Relaxed point defects in Hf6CN2 (P-31m)

Each is one defect in a periodic cell, named by the atoms that it adds and removes. Nearby atoms may have rearranged, and its site needn't be the most stable one. Unless it was free, the lattice is the bulk crystal's, which may come from another functional.

One C vacancy (C5Hf36N12), relaxed in r2SCAN:
53
Lattice="-8.4162 -4.8591 0 8.4162 -4.8591 0 16.8324 0 10.4224" pbc="T T T"
N 0 -6.468 0
C -2.805 -4.859 0.033
N 0 -3.251 0
N -5.601 -3.234 0
N 5.601 -3.234 0
N -2.815 -1.625 0
N 2.815 -1.625 0
Hf 1.864 -6.489 1.245
Hf 4.687 -4.859 1.245
Hf 1.864 -3.229 1.245
Hf 4.669 -8.087 1.285
Hf 7.461 -6.513 1.311
Hf -0.922 -4.859 1.285
Hf 10.326 -4.859 1.311
Hf 7.461 -3.205 1.311
Hf 4.669 -1.631 1.285
Hf 6.551 -8.089 3.944
Hf 3.748 -6.491 3.924
Hf 9.351 -6.479 3.914
Hf 0.921 -4.859 3.924
Hf 6.546 -4.859 3.914
Hf 12.146 -4.859 3.944
Hf 3.748 -3.227 3.924
Hf 9.351 -3.239 3.914
Hf 6.551 -1.629 3.944
N 8.416 -8.096 5.211
N 5.613 -6.478 5.211
N 11.219 -6.478 5.211
C 2.805 -4.859 5.195
C 8.416 -4.859 5.211
C 14.027 -4.859 5.227
N 5.613 -3.241 5.211
N 11.219 -3.241 5.211
N 8.416 -1.622 5.211
Hf 10.281 -8.089 6.479
Hf 7.481 -6.479 6.508
Hf 13.085 -6.491 6.499
Hf 4.687 -4.859 6.479
Hf 10.287 -4.859 6.508
Hf 15.911 -4.859 6.499
Hf 7.481 -3.239 6.508
Hf 13.085 -3.227 6.499
Hf 10.281 -1.629 6.479
Hf 12.163 -8.087 9.138
Hf 9.371 -6.513 9.111
Hf 6.506 -4.859 9.111
Hf 17.755 -4.859 9.138
Hf 9.371 -3.205 9.111
Hf 12.163 -1.631 9.138
Hf 14.968 -6.489 9.178
Hf 12.145 -4.859 9.178
Hf 14.968 -3.229 9.178
C 19.638 -4.859 10.389
